Relaxed structures from a DFT study of the aqueous equilibrium [Ti(OH)(H2O)5]³⁺ ⇌ [TiO(H2O)5]²⁺ + H⁺

They can include metastable forms and fragments. Learned potentials proposed many of the starting structures.

A dissolved species (11 H, 6 O and 1 Ti atoms, charge +3, singlet), relaxed in B3LYP-D4 in a continuum of water:
18
pbc="F F F"
Ti 0.158 0.26 -0.144
O 1.21 0.279 1.568
O -0.5 -1.611 0.472
O 1.484 -0.862 -1.165
O -1.229 0.151 -1.6
O 0.883 1.697 -0.708
O -1.383 0.996 0.976
H 1.674 1.073 1.893
H 1.017 -0.308 2.322
H -1.214 -1.704 1.128
H -0.01 -2.451 0.442
H 2.109 -0.462 -1.795
H 1.441 -1.821 -1.331
H -1.49 0.929 -2.126
H -1.983 -0.467 -1.56
H 1.485 2.387 -1.042
H -2.315 0.874 0.72
H -1.336 1.038 1.949

A dissolved species (13 H, 7 O and 1 Ti atoms, charge +3, singlet), relaxed in B3LYP-D4 in a continuum of water:
21
pbc="F F F"
Ti 0.185 -0.271 0.114
O 1.366 0.548 -1.483
O -0.931 -0.699 -1.675
O 1.724 0.893 0.909
O -1.717 -0.983 0.638
O -0.828 1.552 0.065
O 0.981 -1.778 -0.076
O 0.18 -0.483 2.228
H 0.925 1.233 -2.017
H -1.745 1.623 -0.254
H -1.221 0.08 -2.184
H 1.347 -2.586 -0.478
H 1.685 -0.121 -2.115
H -0.472 -1.28 -2.306
H 2.15 1.556 0.338
H 1.694 1.233 1.82
H -2.351 -1.064 -0.097
H -2.194 -0.639 1.414
H -0.336 0.163 2.743
H -0.066 -1.365 2.562
H -0.376 2.388 -0.145

A dissolved species (15 H, 8 O and 1 Ti atoms, charge +3, singlet), relaxed in B3LYP-D4 in a continuum of water:
24
pbc="F F F"
Ti -0.037 -0.164 0.178
O -2.132 -0.228 -0.098
O 1.436 0.987 1.113
O -0.716 1.961 -0.134
O 1.844 -1.217 -0.192
O -0.907 0.737 2.055
O -0.188 -1.55 1.287
O 0.67 0.628 -1.675
O -0.445 -1.69 -1.322
H -2.53 -1.116 -0.137
H -2.529 0.292 -0.819
H 1.224 1.929 1.245
H 2.354 0.944 0.794
H -1.079 2.196 -1.004
H -1.338 2.296 0.533
H 2.291 -1.58 0.593
H 2.533 -0.804 -0.74
H -0.414 0.463 2.848
H -1.813 0.409 2.188
H 0.089 -2.452 1.043
H 1.064 0.072 -2.369
H 1.183 1.454 -1.644
H 0.355 -2.161 -1.616
H -0.915 -1.408 -2.126

A dissolved species (11 H, 6 O and 1 Ti atoms, charge +3, singlet), relaxed in B3LYP-D4 in a continuum of water:
18
pbc="F F F"
Ti 0.014 0.064 -0.333
O 0.601 1.981 -0.137
O -0.486 -1.9 -0.083
O -1.946 0.437 -0.072
O 0.119 0.134 1.742
O -0.103 0.229 -2.027
O 1.903 -0.63 -0.301
H 0.999 2.391 0.652
H 0.836 2.517 -0.917
H -1.38 -2.165 0.201
H 0.149 -2.56 0.25
H -2.41 0.296 0.773
H -2.59 0.375 -0.801
H -0.179 -0.619 2.282
H 0.072 0.932 2.297
H -0.24 0.549 -2.937
H 2.31 -1.014 0.498
H 2.332 -1.016 -1.088

A dissolved species with 12 outer waters (35 H, 18 O and 1 Ti atoms, charge +3, singlet), relaxed in B3LYP-D4 in a continuum of water:
54
pbc="F F F"
Ti 0.564 -0.198 -0.766
O 1.324 1.621 -0.518
O 0.021 -2.151 -0.558
O -1.317 0.295 -0.391
O 0.705 -0.21 1.362
O 0.346 0.081 -2.459
O 2.444 -0.973 -0.821
H 1.602 1.961 0.373
H 1.025 2.398 -1.129
H -0.707 -2.348 0.113
H 0.768 -2.775 -0.325
H -1.778 0.187 0.5
H -1.892 0.839 -1.015
H 0.816 -1.056 1.874
H 1.177 0.514 1.83
H -0.078 0.721 -3.133
H 2.592 -1.845 -0.363
H 3.225 -0.361 -0.632
O -2.713 1.852 -1.967
H -2.576 2.749 -1.572
H -3.671 1.713 -2.013
O 0.795 -2.595 2.594
H 0.854 -2.658 3.559
H -0.137 -2.804 2.357
O 0.516 3.5 -2.036
H 0.187 3.049 -2.841
H -0.302 3.849 -1.61
O -5.146 0.63 1.387
H -5.282 1.589 1.459
H -5.806 0.245 1.985
O -2.597 -0.124 1.836
H -2.261 0.3 2.641
H -3.545 0.162 1.738
O -1.927 4.245 -0.911
H -1.968 4.313 0.057
H -2.323 5.068 -1.239
O -1.684 -2.656 1.377
H -2.375 -3.327 1.269
H -2.14 -1.81 1.608
O 4.466 0.626 -0.383
H 4.141 1.539 -0.323
H 4.9 0.461 0.47
O 1.987 2.11 2.023
H 2.927 2.149 2.264
H 1.553 2.809 2.538
O 2.202 -3.331 0.341
H 1.913 -3.27 1.277
H 2.586 -4.231 0.188
O -0.816 1.833 -3.911
H -1.674 1.856 -3.42
H -1.02 1.696 -4.849
O 3.259 -5.782 -0.186
H 2.712 -6.521 0.127
H 4.126 -5.931 0.225

A dissolved species with 12 outer waters (35 H, 18 O and 1 Ti atoms, charge +3, singlet), relaxed in B3LYP-D4 in a continuum of water:
54
pbc="F F F"
Ti 0.347 0.474 -0.821
O 1.027 2.379 -0.836
O -0.197 -1.399 -0.33
O -1.499 1.055 -0.671
O 0.456 0.718 1.341
O 0.384 0.217 -2.535
O 2.28 -0.17 -0.645
H 0.932 2.91 0.008
H 1.975 2.484 -1.171
H -1.085 -1.61 0.096
H 0.473 -2.086 -0.032
H -2.002 1.403 0.172
H -2.12 1.051 -1.473
H -0.281 0.325 1.888
H 0.555 1.658 1.633
H 0.556 -0.515 -3.211
H 2.59 -0.416 0.268
H 2.527 -0.952 -1.249
O 2.784 -2.299 -2.034
H 2.142 -2.281 -2.776
H 2.394 -2.881 -1.352
O -3.114 1.05 -2.701
H -3.179 0.166 -3.099
H -2.792 1.62 -3.418
O -1.61 -0.24 2.731
H -1.537 -0.559 3.643
H -1.979 -0.982 2.191
O 0.685 3.401 1.573
H -0.174 3.85 1.776
H 1.381 3.899 2.027
O 0.931 -1.778 -4.109
H 0.185 -2.375 -4.285
H 1.302 -1.563 -4.981
O -1.806 4.387 2.049
H -2.113 5.102 1.468
H -1.999 4.693 2.95
O 1.643 -3.111 0.449
H 1.348 -3.901 0.927
H 2.109 -2.549 1.106
O 3.48 2.317 -1.711
H 4.142 2.847 -1.239
H 3.603 1.405 -1.39
O -2.451 -2.01 0.857
H -3.263 -1.748 0.397
H -2.517 -2.991 1.003
O -2.597 -4.678 1.261
H -2.268 -4.95 2.133
H -2.062 -5.185 0.629
O 2.678 -0.952 1.875
H 1.946 -0.345 2.104
H 3.424 -0.718 2.448
O -2.752 1.857 1.368
H -2.437 1.227 2.055
H -2.444 2.749 1.646

A dissolved species with 12 outer waters (35 H, 18 O and 1 Ti atoms, charge +3, singlet), relaxed in B3LYP-D4 in a continuum of water:
54
pbc="F F F"
Ti 0.365 -1.089 -0.534
O 0.638 0.86 -0.301
O 0.26 -3.072 -0.3
O -1.621 -0.925 -0.11
O 0.57 -1.069 1.592
O 0.036 -0.925 -2.222
O 2.354 -1.337 -0.622
H 1.129 1.364 0.411
H 0.087 1.53 -0.835
H -0.667 -3.472 -0.261
H 0.849 -3.545 0.382
H -1.901 -0.413 0.708
H -2.247 -0.638 -0.837
H 0.339 -1.868 2.091
H 0.376 -0.281 2.174
H -0.467 -0.32 -2.879
H 2.874 -1.606 0.19
H 2.885 -0.644 -1.133
O 0.927 4.427 -0.337
H 0.406 5.174 -0.005
H 0.3 3.893 -0.874
O 3.677 -2.169 1.526
H 4.614 -2.391 1.399
H 3.654 -1.57 2.291
O -3.131 2.258 -0.258
H -3.757 2.966 -0.048
H -2.925 1.8 0.593
O -2.38 0.671 1.852
H -1.575 0.918 2.369
H -3.038 0.368 2.496
O 1.712 2.535 1.415
H 1.476 3.326 0.859
H 2.671 2.565 1.552
O 3.603 0.505 -1.973
H 3.368 1.374 -1.608
H 4.573 0.473 -1.941
O -3.321 0.098 -1.886
H -3.467 0.926 -1.364
H -4.191 -0.312 -2.007
O -0.775 2.58 -1.6
H -0.926 2.16 -2.471
H -1.652 2.556 -1.14
O -1.359 0.691 -3.628
H -2.227 0.481 -3.201
H -1.474 0.581 -4.584
O 1.829 -4.23 1.406
H 1.411 -4.395 2.266
H 2.525 -3.554 1.576
O -2.233 -3.86 -0.241
H -2.487 -4.449 0.487
H -2.583 -2.985 0.005
O 0.038 1.12 3.01
H 0.206 1.151 3.964
H 0.651 1.77 2.587

A dissolved species with 12 outer waters (35 H, 18 O and 1 Ti atoms, charge +3, singlet), relaxed in B3LYP-D4 in a continuum of water:
54
pbc="F F F"
Ti -1.175 0.145 -0.034
O -0.756 2.075 -0.061
O -1.443 -1.851 0.386
O -3.156 0.388 0.22
O -1.147 0.39 2.038
O -1.466 -0.02 -1.762
O 0.801 -0.286 -0.025
H -0.499 2.512 0.806
H -0.127 2.43 -0.812
H -1.352 -2.105 1.342
H -0.817 -2.459 -0.117
H -3.641 0.199 1.091
H -3.74 0.21 -0.555
H -0.971 -0.394 2.62
H -0.748 1.217 2.414
H -2.364 -0.078 -2.207
H 1.119 -0.943 0.664
H 1.172 -0.658 -0.917
O -4.033 -0.094 -2.326
H -4.454 0.6 -2.86
H -4.446 -0.928 -2.603
O 1.716 -1.284 -2.183
H 1.418 -0.65 -2.875
H 2.705 -1.234 -2.154
O 2.549 3.056 2.376
H 3.005 2.538 3.057
H 2.74 2.592 1.524
O 4.434 -1.175 -2.028
H 4.762 -1.305 -1.124
H 4.813 -0.325 -2.303
O 1.563 -2.3 1.523
H 2.5 -2.435 1.731
H 1.343 -2.938 0.81
O 0.394 -3.326 -0.809
H 0.193 -4.169 -1.242
H 0.848 -2.766 -1.478
O 0.891 2.861 -1.823
H 1.706 2.603 -1.335
H 0.82 2.205 -2.555
O 2.757 1.799 -0.061
H 2.138 1.044 0.031
H 3.595 1.41 -0.354
O -0.727 -2.053 2.97
H -0.963 -2.586 3.744
H 0.198 -2.28 2.718
O -0.11 2.807 2.382
H 0.878 2.931 2.467
H -0.534 3.546 2.843
O -4.385 -0.046 2.457
H -4.791 -0.927 2.5
H -3.738 -0.034 3.181
O 0.524 0.756 -3.598
H 0.314 0.837 -4.541
H -0.311 0.498 -3.155

A dissolved species with 12 outer waters (37 H, 19 O and 1 Ti atoms, charge +3, singlet), relaxed in B3LYP-D4 in a continuum of water:
57
pbc="F F F"
Ti 0.746 -0.218 -0.441
O 1.571 0.942 -2.004
O 0.019 -0.975 -2.254
O 2.052 1.155 0.422
O -0.967 -1.604 -0.011
O -0.816 1.14 -0.512
O 1.826 -1.572 -0.382
O 0.445 -0.305 1.628
H 1.844 1.872 -1.823
H -1.744 0.941 -0.231
H -0.826 -0.6 -2.613
H 1.879 -2.587 -0.456
H 1.054 0.986 -2.86
H 0.025 -1.967 -2.415
H 2.258 2.021 -0.011
H 2.002 1.346 1.405
H -1.607 -1.726 -0.73
H -1.486 -1.405 0.784
H -0.36 0.126 2.03
H 0.61 -1.162 2.104
H -0.659 2.119 -0.387
O -0.36 3.713 -0.017
H -0.401 3.687 0.975
H -1.031 4.352 -0.302
O 2.065 2.048 2.913
H 2.009 1.386 3.619
H 1.2 2.524 2.937
O 0.472 -4.911 1.558
H -0.477 -5.008 1.381
H 0.552 -4.101 2.112
O -0.392 3.257 2.651
H -0.979 2.464 2.725
H -0.728 3.904 3.29
O -1.73 0.877 2.64
H -2.429 0.791 1.95
H -2.102 0.509 3.456
O 0.133 -3.56 -2.729
H -0.716 -4.012 -2.608
H 0.714 -3.902 -2.009
O 0.946 -2.568 2.985
H 1.897 -2.593 3.182
H 0.515 -2.539 3.855
O 1.796 -4.13 -0.618
H 1.32 -4.496 0.182
H 2.638 -4.606 -0.69
O 2.124 3.387 -1.025
H 1.268 3.753 -0.694
H 2.759 4.114 -1.1
O -2.157 0.226 -3.309
H -2.771 -0.273 -3.87
H -2.711 0.677 -2.651
O -3.313 0.674 0.398
H -3.986 1.349 0.22
H -3.737 -0.176 0.195
O 0.228 1.313 -4.286
H 0.22 2.262 -4.487
H -0.701 1.084 -4.07

A dissolved species with 12 outer waters (37 H, 19 O and 1 Ti atoms, charge +3, singlet), relaxed in B3LYP-D4 in a continuum of water:
57
pbc="F F F"
Ti 0.418 -0.973 0.148
O 1.51 -0.388 -1.579
O -1.004 -1.168 -1.511
O 2.154 -0.053 0.775
O -1.471 -1.373 0.945
O -0.308 0.938 0.142
O 0.867 -2.647 -0.232
O 0.717 -1.456 2.196
H 0.988 0.088 -2.269
H -1.284 1.148 0.109
H -0.96 -0.402 -2.126
H 0.657 -3.155 -1.057
H 2.019 -1.12 -2.031
H -0.805 -1.97 -2.05
H 2.575 0.617 0.177
H 2.165 0.328 1.7
H -2.286 -1.216 0.406
H -1.643 -1.042 1.867
H 0.093 -0.998 2.811
H 0.593 -2.44 2.347
H 0.159 1.684 -0.348
O 0.822 2.821 -1.272
H 0.633 3.752 -0.999
H 1.782 2.661 -1.13
O -2.397 2.116 2.868
H -1.744 2.831 2.914
H -2.61 2.021 1.911
O 3.37 1.918 -0.675
H 3.969 2.461 -0.138
H 3.907 1.61 -1.423
O -0.266 1.034 -3.037
H 0.037 1.853 -2.58
H -0.201 1.2 -3.989
O 0.522 -4.088 2.358
H 0.556 -4.193 1.391
H -0.351 -4.424 2.615
O -2.868 1.605 0.179
H -3.377 0.787 -0.035
H -3.152 2.28 -0.456
O -1.427 -0.331 3.397
H -1.887 -0.703 4.165
H -1.758 0.602 3.284
O 2.973 -2.279 -2.736
H 2.662 -3.165 -2.49
H 2.932 -2.265 -3.705
O -0.107 -3.53 -2.577
H -0.667 -4.319 -2.656
H 0.457 -3.525 -3.367
O 2.231 1.152 3.146
H 2.095 0.549 3.895
H 1.492 1.778 3.201
O 0.264 5.392 -0.516
H -0.164 5.442 0.354
H -0.357 5.833 -1.118
O -3.871 -0.891 -0.261
H -4.646 -1.201 0.234
H -4.01 -1.184 -1.175

A dissolved species with 12 outer waters (37 H, 19 O and 1 Ti atoms, charge +3, singlet), relaxed in B3LYP-D4 in a continuum of water:
57
pbc="F F F"
Ti 0.883 -0.387 1.077
O 2.217 0.712 -0.176
O 0.266 -0.736 -0.863
O 2.183 0.818 2.246
O -0.915 -1.534 1.15
O -0.342 1.29 0.973
O 1.913 -1.794 0.942
O 0.475 -0.697 3.132
H 1.846 1.571 -0.54
H -1.164 1.37 0.41
H -0.098 -0.079 -1.525
H 2.146 -2.401 0.17
H 2.564 0.184 -0.951
H -0.004 -1.65 -1.133
H 2.686 1.448 1.707
H 1.878 1.268 3.08
H -1.64 -1.398 0.483
H -1.333 -1.839 1.987
H 0.521 0.074 3.751
H -0.263 -1.276 3.447
H -0.372 2.015 1.648
O -1.644 -2.265 3.66
H -1.535 -3.179 3.967
H -2.404 -1.906 4.145
O 2.34 -3.188 -1.233
H 1.426 -3.351 -1.56
H 2.799 -4.042 -1.239
O -2.112 -1.607 -3.155
H -2.664 -1.696 -3.946
H -1.678 -0.723 -3.207
O 3.277 -0.738 -2.153
H 2.901 -0.546 -3.026
H 2.995 -1.658 -1.949
O -0.871 0.786 -2.674
H -1.494 1.277 -2.095
H -0.312 1.453 -3.133
O 1.291 3.031 -1.062
H 0.407 3.07 -0.665
H 1.133 2.973 -2.032
O -0.361 -3.193 -1.809
H -1.005 -2.794 -2.443
H -0.894 -3.718 -1.192
O 0.828 2.67 -3.783
H 0.463 3.402 -4.305
H 1.585 2.343 -4.295
O 0.888 1.637 4.384
H 1.199 1.913 5.259
H 0.32 2.355 4.018
O -0.564 3.286 2.799
H -1.49 3.505 2.993
H -0.15 4.127 2.545
O -2.489 1.466 -0.566
H -2.865 0.551 -0.528
H -3.206 2.078 -0.343
O -2.972 -1.194 -0.568
H -3.793 -1.644 -0.318
H -2.793 -1.441 -1.508

A dissolved species with 12 outer waters (37 H, 19 O and 1 Ti atoms, charge +3, singlet), relaxed in B3LYP-D4 in a continuum of water:
57
pbc="F F F"
Ti 0.007 -1.011 0.522
O 1.053 -0.509 -1.261
O -1.394 -1.528 -1.052
O 1.662 0.13 1.077
O -1.916 -1.281 1.384
O -0.796 0.975 0.294
O 0.595 -2.615 0.321
O 0.3 -1.284 2.6
H 0.694 0.258 -1.798
H -1.511 1.069 -0.387
H -1.884 -0.753 -1.429
H 0.68 -3.481 -0.218
H 1.015 -1.262 -1.899
H -0.933 -1.943 -1.822
H 1.794 0.939 0.523
H 1.736 0.434 2.022
H -2.679 -1.136 0.801
H -2.081 -0.79 2.233
H -0.275 -0.724 3.178
H 0.128 -2.233 2.876
H -0.087 1.644 0.048
O 1.291 2.521 -0.088
H 1.426 3.036 -0.914
H 1.277 3.133 0.689
O 0.077 1.292 -2.971
H 0.22 0.825 -3.824
H 0.574 2.14 -2.998
O -1.746 0.093 3.68
H -2.216 -0.017 4.52
H -1.769 1.054 3.447
O 1.027 3.693 2.374
H 0.077 3.461 2.461
H 1.473 2.95 2.831
O -2.327 0.866 -1.872
H -3.14 1.263 -2.218
H -1.572 1.161 -2.442
O 0.241 -2.312 -3.081
H 0.559 -3.193 -3.33
H 0.238 -1.763 -3.901
O -0.09 -3.802 3.308
H -0.269 -3.905 4.256
H -0.87 -4.179 2.868
O 1.513 3.64 -2.615
H 2.403 3.698 -2.998
H 1.097 4.494 -2.812
O 0.794 -4.827 -0.948
H 0.15 -4.902 -1.672
H 1.661 -4.938 -1.37
O 0.287 -0.458 -5.122
H -0.451 -0.441 -5.752
H 1.086 -0.463 -5.674
O 1.973 1.254 3.5
H 2.862 1.151 3.878
H 1.367 0.958 4.199
O -1.554 2.536 2.517
H -1.414 2.029 1.686
H -2.363 3.051 2.376
